Relaxed surfaces of OZr10N10 (P1)

Miller indices refer to the conventional cell with roughly a = 5.6 Å, b = 5.6 Å, c = 8.6 Å, alpha = 90.0°, beta = 83.7°, gamma = 80.4°. A slab's termination, or an adsorbate's site, needn't be the most stable one. Unless it was free, the lattice is the bulk crystal's, which may come from another functional.

A (11-3) slab (50 N, 5 O and 50 Zr atoms), relaxed in r2SCAN with the first 21 atoms held:
105
Lattice="7.2097 0 0 2.87 15.9152 0 0 0 24.285" pbc="T T F"
Zr 5.039 0.769 12.134
N 2.882 1.365 12.128
Zr 0.763 2.051 12.121
O 1.337 4.384 12.14
N 7.191 7.233 12.068
Zr 3.597 10.84 12.108
N 4.307 12.994 12.126
Zr 9.383 13.803 12.074
N 7.2 14.482 12.101
Zr 5.009 15.156 12.062
N 0.007 0.019 12.211
N 5.859 2.875 12.151
Zr 6.382 5.103 12.179
N 4.329 5.905 12.177
Zr 2.186 6.555 12.223
Zr 5.102 8.012 12.164
N 2.892 8.685 12.192
Zr 7.898 9.374 12.192
N 5.757 10.15 12.16
N 8.649 11.586 12.172
Zr 6.471 12.285 12.197
N 10.055 15.901 7.417
N 4.316 5.758 7.541
N 7.229 7.238 7.477
N 2.916 8.709 7.548
N 2.892 1.408 7.566
N 5.762 2.88 7.566
Zr 3.588 3.586 7.622
N 1.44 4.318 7.563
N 5.741 9.943 7.618
N 8.849 11.51 7.613
O 4.151 13.09 7.613
Zr 5.113 0.761 7.726
Zr 0.706 2.138 7.741
Zr 6.485 5.021 7.701
Zr 2.154 6.487 7.691
Zr 5.075 7.889 7.691
Zr 7.907 9.488 7.655
Zr 3.69 10.826 7.674
Zr 9.261 13.785 7.704
N 7.242 14.648 7.678
Zr 5.052 15.235 7.735
N 3.601 3.589 9.739
O 4.961 0.774 9.848
Zr 7.2 7.202 9.826
N 7.935 9.363 9.81
N 3.622 10.846 9.791
Zr 8.592 11.55 9.846
Zr 4.341 13.053 9.849
N 9.366 13.691 9.79
N 5.115 15.188 9.834
Zr 2.772 1.47 9.901
N 0.72 2.249 9.898
Zr 5.804 2.952 9.933
Zr 1.491 4.39 9.882
N 6.489 5.056 9.903
Zr 4.298 5.729 9.931
N 2.173 6.526 9.908
N 5.043 7.958 9.88
Zr 2.878 8.655 9.866
Zr 5.831 10.195 9.85
N 6.48 12.305 9.946
Zr 7.212 14.315 9.857
Zr 2.911 1.515 14.34
Zr 5.727 2.869 14.342
N 3.581 10.852 14.334
N 5.03 0.716 14.371
N 0.726 2.195 14.402
Zr 1.432 4.36 14.407
N 6.491 5.007 14.413
Zr 4.379 5.71 14.401
N 2.249 6.498 14.44
Zr 8.711 11.614 14.437
Zr 4.255 12.983 14.432
Zr 7.197 14.48 14.429
N 5.042 15.212 14.445
Zr 7.209 0.026 14.478
N 3.602 3.649 14.542
O 4.956 7.981 14.452
Zr 2.801 8.77 14.451
N 7.919 9.481 14.509
Zr 5.746 10.165 14.476
N 6.463 12.31 14.504
N 9.347 13.786 14.47
Zr 6.486 5.128 16.544
Zr 2.161 6.476 16.549
Zr 5.046 0.764 16.581
Zr 0.719 2.204 16.59
Zr 5.026 8.037 16.593
N 2.866 8.523 16.639
Zr 7.946 9.284 16.607
O 8.446 11.682 16.637
Zr 6.303 12.272 16.633
Zr 9.414 13.802 16.633
Zr 5.043 15.272 16.616
N 5.781 2.946 16.738
Zr 3.623 3.625 16.674
N 1.44 4.35 16.706
N 4.326 5.833 16.718
N 5.932 10.066 16.723
N 4.339 13.2 16.682
N 2.889 1.496 16.756
N 7.171 14.463 16.755
N 10.07 15.905 16.836
N 7.206 7.272 16.851

A (001) slab (20 N, 2 O and 20 Zr atoms), relaxed in r2SCAN with the first 19 atoms held:
42
Lattice="5.5952 0 0 -0.954 5.5172 0 0 0 31.1456" pbc="T T F"
N -0.036 0.959 12.099
Zr 3.735 4.421 12.574
N 2.78 2.371 12.913
Zr 1.791 0.34 13.305
N 0.029 3.751 13.593
Zr 4.676 1.702 14.058
N 2.718 5.246 14.381
Zr 1.795 3.253 14.752
N 0.98 1.177 15.166
O 3.682 2.415 15.979
Zr 2.771 0.354 16.33
N 1.013 3.864 16.758
Zr 0.073 1.854 17.066
N 3.671 5.368 17.558
Zr 2.87 3.312 17.892
N 1.895 1.244 18.227
Zr -0.031 4.7 18.594
N 4.675 2.649 19.034
Zr 3.71 0.639 19.445
O 3.762 3.234 7.649
Zr 2.823 1.333 8.023
N 0.98 4.888 8.302
Zr -0.013 2.99 8.623
N 4.559 0.804 9.035
Zr 2.798 4.241 9.32
N 1.868 2.202 9.723
Zr 0.872 0.177 10.132
N 4.667 3.611 10.525
Zr 3.697 1.589 10.977
N 1.848 5.044 11.309
Zr 0.949 2.97 11.636
N 1.89 4.071 19.789
Zr 0.946 2.026 20.14
N 4.64 5.504 20.611
Zr 3.795 3.435 21.02
N 2.797 1.424 21.422
Zr 0.902 4.915 21.887
N 0.09 2.821 22.088
Zr 4.723 0.617 22.527
N 2.734 4.245 22.773
Zr 1.788 2.256 23.13
N 0.918 0.405 23.496

A (1-11) slab (30 N, 3 O and 30 Zr atoms), relaxed in r2SCAN with the first 24 atoms held:
63
Lattice="8.5634 0 0 -3.6605 8.955 0 0 0 24.9265" pbc="T T F"
N 2.475 2.144 10.6
Zr 0.614 0.77 10.927
N 2.988 5.28 10.913
Zr 1.155 4.022 11.272
N 3.639 8.516 11.265
N -0.64 2.655 11.551
Zr 1.896 7.093 11.637
N -0.004 5.823 11.759
Zr 6.091 1.353 11.86
N 0.652 8.927 12.137
Zr -1.795 4.509 12.181
Zr -1.133 7.6 12.433
N 4.888 3.196 12.486
Zr 3.08 1.776 12.774
O 5.549 6.298 12.889
Zr 3.566 4.951 13.039
N 1.255 0.498 13.096
N 1.895 3.61 13.383
Zr 4.351 8.161 13.35
Zr 0.018 2.418 13.723
N 2.575 6.839 13.718
N 6.759 0.985 14.013
N -1.292 4.121 14.327
Zr 1.237 8.566 14.34
Zr 4.663 2.092 7.656
N -1.503 6.491 7.692
N 3.021 0.766 7.903
Zr 5.444 5.309 7.969
N 3.608 3.847 8.09
Zr -2.307 8.345 8.234
N 4.164 6.972 8.285
Zr 1.815 2.507 8.582
N 0.04 1.112 8.707
Zr 2.528 5.579 8.882
N 0.632 4.325 9.065
Zr 3.263 8.73 9.142
Zr -1.157 2.896 9.338
Zr -0.626 6.065 9.524
O 1.289 7.432 9.463
N 5.556 1.624 9.648
Zr 3.759 0.367 9.95
N 6.189 4.798 9.913
Zr 4.331 3.529 10.305
N -1.685 8.008 10.251
Zr 5.402 2.886 14.693
N -0.667 7.373 14.698
N 3.628 1.509 15.017
Zr 6.114 5.975 15.138
N 4.235 4.688 15.21
Zr 2.36 3.432 15.442
Zr 1.804 0.211 15.474
N 4.899 7.797 15.541
Zr 3.068 6.522 15.733
N 0.604 2.066 15.909
Zr 7.346 0.642 16.056
Zr -0.76 3.731 16.405
O 1.442 5.12 16.413
N 1.934 8.259 16.568
N 6.216 2.404 16.734
Zr 0.022 6.963 16.673
N -1.491 5.588 16.906
Zr 4.465 0.998 16.989
N -0.863 8.743 17.282

A (2-10) slab (50 N, 5 O and 50 Zr atoms), relaxed in r2SCAN with the first 39 atoms held:
105
Lattice="8.5332 0 0 -0.6322 13.3239 0 0 0 26.5252" pbc="T T F"
N 3.652 4.46 11.173
Zr 2.979 9.566 11.297
N 3.011 1.282 11.37
Zr 2.44 6.322 11.432
N 1.873 11.516 11.577
Zr 1.787 3.136 11.685
N 1.25 8.186 11.811
Zr 1.226 0.03 12.009
N -0.024 1.944 12.118
O 0.642 5.125 12.105
Zr 7.859 7.13 12.247
N 7.261 12.186 12.402
Zr 7.346 3.837 12.537
N 6.65 8.888 12.64
Zr 6.754 0.775 12.732
N 6.132 5.784 12.828
Zr 5.56 10.835 12.915
N 5.485 2.635 13.046
Zr 4.817 7.662 13.169
Zr 4.285 4.537 13.35
N 4.233 12.729 13.258
N 3.645 9.56 13.476
Zr 3.605 1.342 13.6
N 3.004 6.382 13.672
Zr 2.434 11.421 13.734
N 2.499 3.291 13.879
Zr 1.78 8.236 13.988
N 1.244 13.286 14.114
Zr 1.22 5.13 14.311
N -0.031 7.043 14.421
O 0.635 10.224 14.407
Zr 7.853 12.229 14.55
N 7.887 3.961 14.705
Zr 7.34 8.937 14.839
N 7.276 0.664 14.943
Zr 6.747 5.875 15.034
N 6.125 10.884 15.131
Zr 6.186 2.611 15.217
N 5.478 7.735 15.348
O -0.345 8.315 7.525
Zr 7.028 10.105 7.749
N 7.035 2.013 7.939
Zr 6.624 7.034 8.094
N 5.43 8.879 8.132
N 5.982 11.967 8.065
Zr 5.927 3.719 8.221
Zr 5.594 0.541 8.392
N 4.792 5.737 8.434
N 4.196 2.546 8.576
Zr 4.18 10.772 8.72
N 2.997 12.654 8.817
Zr 3.678 7.64 8.877
N 2.362 9.498 9.034
Zr 3.005 4.509 9.083
Zr 2.589 1.263 9.243
N 1.914 6.425 9.298
N 1.355 3.016 9.542
Zr 0.681 8.195 9.536
N 7.874 10.227 9.648
Zr 1.289 11.372 9.571
O 0.674 0.037 9.755
Zr 7.986 2.067 9.794
N 7.277 7.058 10.068
N 6.681 3.783 10.247
Zr 6.75 12.058 10.255
N 6.2 0.682 10.445
Zr 6.07 8.96 10.464
Zr 5.541 5.716 10.628
N 4.881 10.851 10.781
Zr 4.841 2.559 10.859
N 4.23 7.614 10.975
Zr 3.701 12.755 11.085
Zr 4.771 12.765 15.431
N 4.891 4.533 15.53
Zr 4.277 9.646 15.638
N 4.244 1.341 15.741
Zr 3.618 6.465 15.886
Zr 3.103 3.224 16.032
N 2.936 11.477 16.052
Zr 2.354 0.01 16.285
N 2.494 8.407 16.254
N 1.856 5.083 16.433
O 1.259 1.913 16.824
Zr 1.115 10.192 16.774
N -0.081 12.139 16.798
Zr 7.832 0.729 16.967
N 7.772 9.147 16.969
Zr -0.119 4.046 17.081
N 7.206 5.758 17.222
Zr 6.619 10.957 17.233
Zr 6.128 7.679 17.434
N 6.762 2.681 17.455
Zr 5.415 4.555 17.634
N 5.486 12.851 17.689
Zr 4.933 1.408 17.791
N 4.912 9.619 17.899
N 4.341 6.467 18.099
Zr 3.569 11.628 18.125
Zr 3.206 8.447 18.269
N 3.171 0.198 18.423
N 3.723 3.289 18.386
Zr 2.49 5.1 18.429
N 2.1 10.161 18.58
Zr 2.091 2.112 18.774
N 0.938 3.824 18.963

A (11-1) slab (30 N, 3 O and 30 Zr atoms), relaxed in r2SCAN with the first 27 atoms held:
63
Lattice="7.2097 0 0 2.876 9.7958 0 0 0 27.3614" pbc="T T F"
N 1.431 0.65 11.498
Zr 2.774 5.582 11.576
Zr 6.507 1.39 11.829
N 7.931 6.293 11.947
N 4.324 1.978 12.169
Zr 5.788 6.847 12.291
Zr 2.133 2.593 12.449
N 3.583 7.518 12.47
N 7.211 3.212 12.943
Zr 8.704 8.163 12.918
Zr 5.033 3.911 13.224
N 6.493 8.746 13.256
N 2.876 4.442 13.497
Zr 4.291 9.355 13.577
Zr 7.967 5.052 13.81
N 6.483 0.261 13.91
Zr 4.323 0.896 14.185
N 5.853 5.768 14.22
N 2.165 1.527 14.59
Zr 7.197 2.133 14.937
O 8.541 7.108 14.913
N 5.033 2.794 15.204
Zr 6.376 7.726 15.282
Zr 2.899 3.534 15.535
N 4.323 8.436 15.654
N 7.925 4.122 15.875
Zr 9.389 8.991 15.997
O 1.251 3.052 7.705
Zr 6.516 3.685 8.13
N 4.399 4.227 8.322
Zr 2.284 4.724 8.657
N 7.187 5.5 8.764
N 3.43 1.199 9.37
Zr 5.04 6.028 9.373
Zr 1.454 1.911 9.504
N 2.895 6.673 9.46
N 6.518 2.442 9.77
Zr 7.933 7.162 9.984
Zr 4.385 2.827 10.078
N 5.769 7.88 10.234
N 2.265 3.643 10.5
Zr 3.56 8.49 10.556
N 8.636 9.123 10.947
Zr 6.467 9.779 11.043
O 4.957 5.004 11.229
Zr 5.733 4.721 16.124
N 7.192 9.684 16.209
Zr 2.184 0.627 16.547
N 3.584 5.305 16.637
Zr 8.584 6.02 16.888
N 7.212 1.099 16.973
Zr 5.063 1.813 17.165
N 6.458 6.596 17.233
Zr 4.299 7.118 17.418
N 2.88 2.348 17.65
Zr 7.946 3.106 17.832
N 9.472 7.817 17.903
N 5.776 3.665 18.31
Zr 3.57 4.24 18.527
N 8.658 4.979 18.958
Zr 6.364 5.563 19.075
N 4.273 6.146 19.484
Zr 2.302 6.774 19.653

A (121) slab (40 N, 4 O and 40 Zr atoms), relaxed in r2SCAN with the first 33 atoms held:
84
Lattice="9.6742 0 0 4.8324 10.5787 0 0 0 25.0199" pbc="T T F"
Zr 5.381 3.866 10.588
N 4.845 6.07 10.587
N 5.905 1.706 10.724
Zr 11.287 10.127 10.954
Zr 2.74 5.697 11.089
N 11.753 7.873 11.071
N 3.257 3.471 11.269
Zr 3.833 1.264 11.426
N 9.133 9.609 11.467
Zr 9.606 7.385 11.614
Zr 10.769 2.97 11.829
N 10.176 5.174 11.752
N 1.588 0.762 11.987
Zr 6.914 9.118 12.057
N 7.47 6.883 12.218
N 8.654 2.504 12.404
Zr 8.056 4.654 12.389
Zr 9.065 0.24 12.615
Zr 5.302 6.514 12.786
N 4.81 8.662 12.779
O 5.878 4.31 12.896
Zr 12.361 8.056 13.146
N 11.825 10.26 13.145
N 3.211 5.895 13.282
Zr 3.76 3.738 13.511
N 4.226 1.483 13.629
Zr 9.72 9.886 13.647
N 10.237 7.66 13.827
N 1.607 3.22 14.025
Zr 10.813 5.453 13.983
Zr 2.08 0.996 14.172
N 7.482 9.363 14.31
Zr 8.075 7.159 14.387
Zr 9.519 2.15 7.588
N 0.379 0.181 7.657
Zr 5.667 8.627 7.93
O 6.223 6.626 7.956
N 7.571 1.805 8.107
N 3.707 8.097 8.168
Zr 12.827 10.227 8.403
Zr 4.272 5.883 8.515
Zr 5.427 1.52 8.616
N 4.718 3.679 8.568
N 10.721 9.847 8.657
N 11.841 5.438 8.855
Zr 11.341 7.625 8.979
Zr 2.676 3.263 9.076
N 3.27 1.005 9.203
N 9.14 7.152 9.408
Zr 8.753 9.404 9.359
N 10.154 2.679 9.626
Zr 9.745 4.994 9.564
Zr 1.204 0.507 9.732
N 6.515 8.875 9.829
Zr 6.986 6.598 9.967
N 7.53 4.483 10.214
Zr 8.018 2.36 10.29
O 8.601 0.099 10.396
Zr 9.12 2.739 14.604
N 8.534 4.94 14.588
N 9.589 0.471 14.806
N 5.923 6.672 15.039
Zr 5.263 8.814 15
Zr 6.278 4.45 15.33
O 12.794 8.52 15.336
Zr 7.458 0.101 15.53
N 6.965 2.307 15.527
N 4.284 3.792 15.621
Zr 4.73 1.66 15.652
Zr 10.703 7.845 15.924
N 10.22 10.096 15.887
Zr 2.143 3.521 16.144
N 11.199 5.641 16.144
N 2.711 1.264 16.425
Zr 8.078 9.602 16.366
Zr 9.131 5.25 16.623
N 8.669 7.428 16.693
Zr 0.567 0.628 16.884
N 9.702 3.055 16.934
Zr 6.626 7.013 17.035
N 6.03 9.134 17.083
N 7.061 4.77 17.289
N 8.175 0.582 17.457
Zr 7.783 2.595 17.455

A (2-10) slab (50 N, 5 O and 50 Zr atoms), relaxed in r2SCAN with the first 39 atoms held:
105
Lattice="8.5332 0 0 -0.6322 13.3239 0 0 0 26.3136" pbc="T T F"
Zr 4.285 4.537 11.143
N 4.233 12.729 11.051
N 3.645 9.56 11.269
Zr 3.605 1.342 11.393
N 3.004 6.382 11.466
Zr 2.434 11.421 11.528
N 2.499 3.291 11.672
Zr 1.78 8.236 11.781
N 1.244 13.286 11.907
Zr 1.22 5.13 12.105
N -0.031 7.043 12.214
O 0.635 10.224 12.2
Zr 7.853 12.229 12.343
N 7.887 3.961 12.498
Zr 7.34 8.937 12.632
N 7.276 0.664 12.736
Zr 6.747 5.875 12.828
N 6.125 10.884 12.924
Zr 6.186 2.611 13.011
N 5.478 7.735 13.141
Zr 4.811 12.761 13.264
N 4.859 4.504 13.354
Zr 4.279 9.637 13.446
N 4.271 1.335 13.571
Zr 3.599 6.442 13.695
Zr 3.06 3.197 13.83
N 2.998 11.481 13.768
N 2.492 8.391 13.974
Zr 2.406 0.011 14.083
N 1.87 5.061 14.209
Zr 1.213 10.229 14.407
O 1.261 2 14.502
N -0.037 12.143 14.516
Zr -0.054 4.005 14.645
N 7.881 9.061 14.8
Zr 7.966 0.712 14.935
N 7.269 5.763 15.038
Zr 6.741 10.974 15.13
N 6.751 2.66 15.226
N 7.567 10.096 7.501
O 0.313 0.105 7.64
Zr 0.27 8.522 7.592
Zr 7.668 1.853 7.837
N 7.276 7.177 7.954
Zr 6.785 11.934 8.131
N 6.619 3.739 8.169
N 6.097 0.677 8.274
Zr 5.957 8.921 8.378
Zr 5.582 5.705 8.508
N 4.839 10.855 8.526
N 4.256 7.582 8.726
Zr 4.815 2.595 8.794
N 3.628 4.451 8.884
Zr 3.693 12.749 8.958
N 3.026 1.275 9.124
Zr 3.035 9.58 9.126
Zr 2.585 6.346 9.261
N 1.965 11.547 9.403
N 1.199 8.211 9.508
Zr 0.676 13.31 9.636
N -0.023 1.988 9.75
Zr 1.912 3.148 9.653
O 0.641 5.116 9.878
Zr 7.91 7.083 10.056
N 7.28 12.155 10.16
Zr 7.376 3.82 10.333
N 6.636 8.868 10.437
Zr 6.719 0.745 10.566
N 6.155 5.763 10.594
Zr 5.538 10.822 10.747
N 5.497 2.627 10.856
Zr 4.82 7.655 10.979
Zr 6.142 7.701 15.295
Zr 5.401 4.547 15.524
N 5.492 12.832 15.456
N 4.851 9.597 15.641
Zr 4.914 1.403 15.722
N 4.22 6.429 15.872
Zr 3.614 11.54 15.975
N 3.576 3.251 16.146
Zr 2.919 8.218 16.142
N 3.12 0.173 16.341
Zr 2.33 5.159 16.479
N 1.869 10.157 16.547
O 1.148 7.09 16.777
Zr 1.744 1.954 16.86
N 0.527 3.92 16.892
Zr -0.139 9.022 16.909
N 8.4 0.916 17.066
Zr 7.854 5.865 17.071
Zr 7.243 2.73 17.324
N 7.226 10.825 17.282
Zr 6.144 12.752 17.524
N 6.734 7.755 17.58
Zr 5.481 9.62 17.698
N 6.106 4.627 17.751
Zr 4.808 6.498 17.944
N 5.543 1.37 17.985
Zr 4.197 3.354 18.231
N 4.298 11.489 18.208
Zr 3.832 0.198 18.345
N 3.704 8.475 18.277
N 3.278 5.165 18.383
Zr 2.636 10.183 18.506
N 2.723 1.898 18.661
